Relaxed structures: P213 CoSi(111) on P-3m1 Ti2O(01-11)

2 cells of CoSi(111) on 4 of Ti2O(01-11), with [10-1] along [2-1-10]; the film is strained by +1.7% and −4.7% in the plane and +1.4% along its normal. The learned potential PET-MAD placed the film on the substrate, for up to three pairs of terminations. DFT then relaxed up to 6 Å on each side of the interface, with the rest of the substrate held and the rest of the film rigid, and the same atoms of each slab alone.

The interface (40 Co, 24 O, 40 Si and 48 Ti atoms), relaxed in r2SCAN+rVV10:
152
Lattice="-5.8963 0 0 0 -10.8976 0 0 0 38.4" pbc="T T F"
O -5.893 -10.24 6.549
O -2.945 -10.24 6.549
O -4.419 -4.791 6.549
O -1.471 -4.791 6.549
Ti -4.418 -8.825 6.639
Ti -1.47 -8.825 6.639
Ti -5.892 -3.376 6.639
Ti -2.944 -3.376 6.639
Ti -2.951 -6.309 6.883
Ti -0.003 -6.309 6.883
Ti -4.425 -0.86 6.883
Ti -1.477 -0.86 6.883
Ti -5.895 -10.054 8.782
Ti -2.947 -10.054 8.782
Ti -4.421 -4.605 8.782
Ti -1.473 -4.605 8.782
O -2.95 -6.129 8.947
O -0.001 -6.129 8.947
O -4.424 -0.68 8.947
O -1.475 -0.68 8.947
Ti -4.426 -7.637 9.076
Ti -1.478 -7.637 9.076
Ti -2.952 -2.188 9.076
Ti -0.004 -2.188 9.076
Ti -2.948 -5.771 11.037
Ti 0 -5.771 11.037
Ti -4.422 -0.322 11.037
Ti -1.474 -0.322 11.037
O -4.422 -7.309 11.171
O -1.474 -7.309 11.171
O -2.948 -1.86 11.171
O 0 -1.86 11.171
Ti -2.948 -8.853 11.315
Ti 0 -8.853 11.315
Ti -4.422 -3.404 11.315
Ti -1.474 -3.404 11.315
Ti -4.422 -6.96 13.282
Ti -1.474 -6.96 13.282
Ti -2.948 -1.512 13.282
Ti 0 -1.512 13.282
O -5.894 -8.493 13.436
O -2.949 -8.49 13.449
O -4.425 -3.052 13.426
Ti -4.419 -10.026 13.546
Ti -1.474 -10.019 13.539
O -1.474 -3.06 13.451
Ti -2.948 -4.586 13.563
Ti -0.007 -4.585 13.573
Ti -4.425 -2.734 15.534
Ti -0.011 -8.158 15.579
Ti -2.941 -8.144 15.608
Ti -1.476 -2.704 15.619
O -4.414 -9.68 15.658
O -1.474 -9.687 15.675
O -2.955 -4.253 15.691
O -0.004 -4.242 15.737
Ti -0.012 -0.359 15.712
Ti -2.911 -0.349 15.738
Ti -4.435 -5.786 15.817
Ti -1.49 -5.815 15.784
O -2.939 -10.894 17.713
O -1.493 -5.455 17.745
O -5.848 -0.039 17.663
Ti -4.459 -9.436 17.813
Ti -2.938 -3.982 17.848
O -4.458 -5.433 17.942
Ti -0.044 -3.91 17.941
Ti -4.375 -1.423 17.912
Ti -1.43 -9.419 17.981
Ti -0.053 -6.901 18.094
Ti -2.991 -6.912 18.239
Ti -1.401 -1.387 18.296
Co -5.201 -8.726 19.86
Co -4.392 -4.881 19.887
Co -2.252 -3.302 19.918
Co -1.525 -7.643 20.021
Co -4.582 -2.212 19.968
Co -1.365 -10.277 20.146
Si -3.176 -9.156 20.515
Si -2.25 -5.527 20.63
Si -5.155 -0.06 20.606
Si -5.668 -6.54 20.739
Si -0.239 -3.737 20.653
Si -2.739 -1.062 20.663
Co -3.655 -7.111 21.426
Co -0.71 -1.62 21.417
Si -3.691 -3.476 21.678
Si -0.721 -8.905 21.759
Co -4.288 -1.244 22.442
Co -2.213 -10.622 22.534
Co -4.504 -9.448 22.452
Co -1.341 -6.709 22.474
Co -5.156 -5.133 22.455
Co -1.587 -4.002 22.477
Si -2.742 -8.34 23.244
Si -5.696 -2.873 23.225
Si -2.194 -1.882 23.249
Si -5.127 -7.321 23.259
Si -3.117 -5.612 23.258
Si -0.164 -0.157 23.253
Co -0.697 -8.927 24.02
Co -3.664 -3.477 23.984
Si -3.69 -10.715 24.224
Si -0.728 -5.269 24.212
Co -4.27 -8.53 25.026
Co -2.197 -6.943 25.024
Co -4.532 -5.82 25.047
Co -1.328 -3.086 25.018
Co -5.146 -1.499 25.017
Co -1.583 -0.372 25.057
Si -5.698 -10.145 25.817
Si -2.181 -9.132 25.819
Si -0.157 -7.432 25.832
Si -2.749 -4.696 25.817
Si -5.13 -3.684 25.819
Si -3.105 -1.983 25.832
Co -3.656 -10.734 26.539
Co -0.708 -5.285 26.539
Si -3.675 -7.088 26.774
Si -0.727 -1.639 26.774
Co -1.328 -10.342 27.572
Co -5.146 -8.767 27.577
Co -1.574 -7.63 27.598
Co -4.276 -4.893 27.572
Co -2.198 -3.318 27.577
Co -4.522 -2.181 27.598
Si -3.096 -9.24 28.373
Si -5.695 -6.516 28.371
Si -2.183 -5.494 28.371
Si -0.148 -3.791 28.373
Si -2.747 -1.067 28.371
Si -5.131 -0.045 28.371
Co -3.651 -7.097 29.054
Co -0.702 -1.649 29.054
Si -0.725 -8.905 29.313
Si -3.673 -3.456 29.313
Co -2.219 -10.634 30.142
Co -4.472 -9.438 30.121
Co -5.168 -5.185 30.142
Co -1.524 -3.989 30.121
Co -1.357 -6.65 30.154
Co -4.305 -1.201 30.154
Si -2.744 -8.296 30.993
Si -5.131 -7.338 30.98
Si -3.131 -5.583 31.003
Si -5.692 -2.847 30.993
Si -2.183 -1.89 30.98
Si -0.183 -0.135 31.003
Co -0.71 -8.914 31.455
Co -3.658 -3.466 31.455
Si -3.683 -10.658 31.919
Si -0.734 -5.209 31.919

The strained slab of P213 CoSi(111) alone (40 Co and 40 Si atoms), relaxed in r2SCAN+rVV10:
80
Lattice="-5.8963 0 0 0 -10.8976 0 0 0 25.6" pbc="T T F"
Co -1.321 -10.263 6.867
Co -5.236 -8.814 6.882
Co -1.541 -7.698 6.875
Co -4.269 -4.814 6.867
Co -2.288 -3.365 6.882
Co -4.489 -2.249 6.875
Si -5.637 -6.521 7.275
Si -2.178 -5.569 7.307
Si -2.689 -1.072 7.275
Si -5.126 -0.12 7.307
Si -3.165 -9.235 7.368
Si -0.216 -3.786 7.368
Co -3.676 -7.102 8.185
Co -0.727 -1.653 8.185
Si -0.753 -8.916 8.527
Si -3.701 -3.467 8.527
Co -2.232 -10.631 9.245
Co -1.361 -6.679 9.229
Co -5.18 -5.182 9.245
Co -4.309 -1.231 9.229
Co -4.502 -9.44 9.282
Co -1.553 -3.991 9.282
Si -2.745 -8.318 10.016
Si -5.152 -7.325 10.015
Si -3.129 -5.611 10.018
Si -5.693 -2.869 10.016
Si -2.204 -1.876 10.015
Si -0.181 -0.162 10.018
Co -0.716 -8.926 10.781
Co -3.664 -3.477 10.781
Si -3.687 -10.728 10.991
Si -0.739 -5.279 10.991
Co -4.285 -8.533 11.797
Co -2.204 -6.946 11.799
Co -4.538 -5.82 11.819
Co -1.337 -3.085 11.797
Co -5.152 -1.497 11.799
Co -1.59 -0.371 11.819
Si -5.705 -10.146 12.591
Si -2.189 -9.134 12.594
Si -0.164 -7.433 12.607
Si -2.757 -4.697 12.591
Si -5.137 -3.685 12.594
Si -3.112 -1.984 12.607
Co -3.664 -10.736 13.313
Co -0.715 -5.287 13.313
Si -3.683 -7.089 13.549
Si -0.734 -1.641 13.549
Co -1.335 -10.344 14.347
Co -4.284 -4.895 14.347
Co -5.154 -8.769 14.351
Co -1.581 -7.631 14.372
Co -2.206 -3.32 14.351
Co -4.53 -2.182 14.372
Si -3.103 -9.241 15.147
Si -5.702 -6.518 15.145
Si -2.191 -5.495 15.146
Si -0.155 -3.793 15.147
Si -2.754 -1.069 15.145
Si -5.139 -0.047 15.146
Co -3.658 -7.099 15.829
Co -0.71 -1.65 15.829
Si -0.733 -8.906 16.088
Si -3.681 -3.457 16.088
Co -2.227 -10.635 16.916
Co -4.48 -9.439 16.896
Co -1.365 -6.651 16.929
Co -5.175 -5.187 16.916
Co -1.532 -3.99 16.896
Co -4.313 -1.202 16.929
Si -2.751 -8.297 17.768
Si -5.138 -7.34 17.755
Si -3.138 -5.585 17.778
Si -5.699 -2.848 17.768
Si -2.19 -1.891 17.755
Si -0.19 -0.136 17.778
Co -0.717 -8.916 18.229
Co -3.665 -3.467 18.229
Si -3.69 -10.659 18.694
Si -0.742 -5.211 18.694

The interface (40 Co, 24 O, 40 Si and 48 Ti atoms), relaxed in r2SCAN+rVV10:
152
Lattice="-5.8963 0 0 0 -10.8976 0 0 0 38.4" pbc="T T F"
O -5.893 -10.24 6.55
O -2.945 -10.24 6.55
Ti -4.418 -8.825 6.64
Ti -1.47 -8.825 6.64
O -4.419 -4.791 6.55
O -1.471 -4.791 6.55
Ti -5.892 -3.376 6.64
Ti -2.944 -3.376 6.64
Ti -2.951 -6.309 6.885
Ti -0.003 -6.309 6.885
Ti -4.425 -0.86 6.885
Ti -1.477 -0.86 6.885
Ti -5.895 -10.054 8.784
Ti -2.947 -10.054 8.784
Ti -4.421 -4.605 8.784
Ti -1.473 -4.605 8.784
O -2.95 -6.129 8.948
O -0.001 -6.129 8.948
O -4.424 -0.68 8.948
O -1.475 -0.68 8.948
Ti -4.426 -7.637 9.078
Ti -1.478 -7.637 9.078
Ti -2.952 -2.188 9.078
Ti -0.004 -2.188 9.078
Ti -2.948 -5.771 11.039
Ti 0 -5.771 11.039
Ti -4.422 -0.322 11.039
Ti -1.474 -0.322 11.039
O -4.422 -7.309 11.172
O -1.474 -7.309 11.172
O -2.948 -1.86 11.172
O 0 -1.86 11.172
Ti -2.948 -8.853 11.316
Ti 0 -8.853 11.316
Ti -4.422 -3.404 11.316
Ti -1.474 -3.404 11.316
Ti -4.422 -6.96 13.284
Ti -1.474 -6.96 13.284
Ti -2.948 -1.512 13.284
Ti 0 -1.512 13.284
O -2.944 -8.499 13.434
O -4.423 -3.045 13.443
O -1.477 -3.042 13.449
O 0 -8.499 13.451
Ti -2.951 -4.582 13.549
Ti -4.421 -10.04 13.556
Ti -1.468 -10.027 13.571
Ti -0.004 -4.567 13.552
Ti -5.854 -8.151 15.642
Ti -2.967 -8.195 15.55
O -0.011 -4.241 15.635
Ti -4.414 -2.708 15.582
Ti -1.501 -2.697 15.594
O -4.417 -9.693 15.65
O -1.452 -9.691 15.683
Ti -4.44 -5.794 15.728
O -2.952 -4.234 15.662
Ti -1.475 -5.787 15.768
Ti -2.946 -0.36 15.78
Ti -5.876 -0.339 15.815
O -2.959 -10.884 17.711
O -4.386 -5.444 17.686
Ti -0.061 -4.114 17.683
O -5.804 -10.857 17.844
Ti -1.389 -9.476 17.762
O -1.567 -5.458 17.809
Ti -2.966 -6.861 17.969
Ti -3.038 -3.938 18.111
Ti -4.394 -1.371 18.193
Ti -1.483 -1.414 18.241
Ti -4.313 -9.363 18.297
Ti -5.862 -6.805 18.293
Si -5.169 -3.189 19.745
Si -2.241 -8.523 19.763
Co -2.989 -2.616 20.225
Co -3.755 -6.962 20.326
Co -2.774 -10.823 20.356
Co -0.084 -8.151 20.392
Co -5.764 -5.372 20.431
Co -0.685 -1.503 20.497
Si -0.711 -10.22 21.092
Si -4.191 -9.222 21.127
Si -1.666 -6.476 21.073
Si -3.658 -4.764 21.054
Si -1.262 -3.762 21.076
Si -4.54 -1.039 21.11
Co -2.162 -8.621 21.991
Co -5.105 -3.154 21.98
Si -5.169 -6.825 22.131
Si -2.193 -1.382 22.125
Co -3.658 -10.595 22.925
Co -5.731 -9.03 22.931
Co -3.041 -6.271 22.924
Co -0.731 -5.137 22.941
Co -2.787 -3.587 22.875
Co -0.068 -0.825 22.979
Si -1.614 -10.125 23.738
Si -3.651 -8.408 23.735
Si -1.256 -7.383 23.726
Si -4.572 -4.668 23.724
Si -0.708 -2.961 23.723
Si -4.19 -1.949 23.728
Co -5.114 -6.803 24.441
Co -2.164 -1.359 24.44
Si -5.125 -10.45 24.68
Si -2.194 -5.009 24.669
Co -3.032 -9.91 25.519
Co -0.706 -8.783 25.506
Co -2.787 -7.199 25.498
Co -0.084 -4.461 25.519
Co -3.654 -3.334 25.506
Co -5.735 -1.75 25.498
Si -4.561 -8.297 26.3
Si -0.689 -6.596 26.287
Si -4.205 -5.584 26.284
Si -1.613 -2.848 26.3
Si -3.637 -1.148 26.287
Si -1.257 -0.135 26.284
Co -5.109 -10.443 26.983
Co -2.161 -4.994 26.983
Si -2.184 -8.641 27.242
Si -5.132 -3.192 27.242
Co -2.782 -10.836 28.03
Co -3.654 -6.958 28.035
Co -5.73 -5.387 28.03
Co -0.706 -1.509 28.035
Co -0.081 -8.097 28.055
Co -3.029 -2.648 28.055
Si -4.207 -9.221 28.846
Si -1.605 -6.485 28.847
Si -1.259 -3.772 28.846
Si -4.553 -1.036 28.847
Si -0.685 -10.237 28.855
Si -3.633 -4.788 28.855
Co -2.162 -8.628 29.506
Co -5.11 -3.179 29.506
Si -5.129 -6.829 29.777
Si -2.181 -1.381 29.777
Co -3.654 -10.566 30.574
Co -5.769 -9.047 30.586
Co -2.995 -6.305 30.567
Co -0.706 -5.117 30.574
Co -2.821 -3.599 30.586
Co -0.047 -0.856 30.567
Si -1.579 -10.19 31.437
Si -3.67 -8.437 31.407
Si -1.25 -7.37 31.431
Si -4.527 -4.741 31.437
Si -0.722 -2.988 31.407
Si -4.199 -1.921 31.431
Co -5.102 -6.837 31.921
Co -2.153 -1.388 31.921

The strained slab of P213 CoSi(111) alone (40 Co and 40 Si atoms), relaxed in r2SCAN+rVV10:
80
Lattice="-5.8963 0 0 0 -10.8976 0 0 0 25.6" pbc="T T F"
Si -2.181 -8.65 6.607
Si -5.129 -3.201 6.607
Co -2.731 -10.853 7.465
Co -0.093 -8.048 7.506
Co -3.702 -6.98 7.503
Co -5.679 -5.405 7.465
Co -3.041 -2.599 7.506
Co -0.754 -1.532 7.503
Si -0.654 -10.189 8.005
Si -4.168 -9.221 7.987
Si -1.643 -6.468 8.043
Si -3.603 -4.741 8.005
Si -1.22 -3.772 7.987
Si -4.591 -1.019 8.043
Co -2.152 -8.622 8.938
Co -5.1 -3.173 8.938
Si -5.147 -6.8 9.184
Si -2.199 -1.351 9.184
Co -3.669 -10.546 9.91
Co -5.749 -9.027 9.906
Co -3.011 -6.272 9.948
Co -0.721 -5.098 9.91
Co -2.801 -3.578 9.906
Co -0.063 -0.823 9.948
Si -1.614 -10.111 10.724
Si -3.652 -8.399 10.723
Si -1.248 -7.386 10.72
Si -4.562 -4.662 10.724
Si -0.703 -2.95 10.723
Si -4.197 -1.938 10.72
Co -5.111 -6.791 11.448
Co -2.163 -1.343 11.448
Si -5.125 -10.443 11.668
Si -2.177 -4.994 11.668
Co -3.027 -9.898 12.514
Co -0.701 -8.772 12.501
Co -2.782 -7.188 12.494
Co -0.079 -4.45 12.514
Co -3.649 -3.323 12.501
Co -5.73 -1.739 12.494
Si -4.555 -8.286 13.295
Si -0.684 -6.585 13.282
Si -4.2 -5.573 13.28
Si -1.607 -2.837 13.295
Si -3.632 -1.136 13.282
Si -1.252 -0.124 13.28
Co -5.104 -10.431 13.979
Co -2.156 -4.982 13.979
Si -2.179 -8.629 14.237
Si -5.127 -3.181 14.237
Co -2.777 -10.825 15.025
Co -3.649 -6.946 15.031
Co -5.725 -5.376 15.025
Co -0.701 -1.498 15.031
Co -0.076 -8.085 15.051
Co -3.024 -2.636 15.051
Si -0.68 -10.226 15.85
Si -4.202 -9.21 15.842
Si -1.599 -6.474 15.842
Si -3.628 -4.777 15.85
Si -1.254 -3.761 15.842
Si -4.548 -1.025 15.842
Co -2.157 -8.617 16.502
Co -5.105 -3.168 16.502
Si -5.124 -6.818 16.773
Si -2.176 -1.369 16.773
Co -3.649 -10.554 17.569
Co -5.764 -9.036 17.581
Co -2.99 -6.293 17.563
Co -0.701 -5.106 17.569
Co -2.816 -3.587 17.581
Co -0.042 -0.845 17.563
Si -1.574 -10.179 18.432
Si -3.665 -8.426 18.402
Si -1.245 -7.359 18.426
Si -4.522 -4.73 18.432
Si -0.717 -2.977 18.402
Si -4.193 -1.91 18.426
Co -5.096 -6.825 18.916
Co -2.148 -1.377 18.916
